Relaxed structures: Ni3Sn4 with Au on 1 of 9 Ni sites

The cell and atoms relaxed within their starting symmetry. The learned potential PET-MAD chose the sites of any additives.

The crystal (AuNi8Sn12), relaxed in r2SCAN:
{"group": "P-1", "cell": {"a": 6.651, "b": 7.264, "c": 8.739, "alpha": 74.64, "beta": 72.76, "gamma": 77.53}, "sites": [["Au", "1a", 0, 0, 0], ["Ni", "2i", 0.0106, 0.3302, 0.105], ["Ni", "2i", 0.3267, 0.3372, 0.2321], ["Ni", "2i", 0.3334, 0.6654, 0.3326], ["Ni", "2i", 0.3411, 0.9939, 0.4394], ["Sn", "2i", 0.0311, 0.6385, 0.2081], ["Sn", "2i", 0.0329, 0.7787, 0.5632], ["Sn", "2i", 0.3047, 0.8754, 0.752], ["Sn", "2i", 0.3202, 0.0108, 0.143], ["Sn", "2i", 0.3648, 0.3238, 0.5344], ["Sn", "2i", 0.37, 0.4404, 0.9036]]}
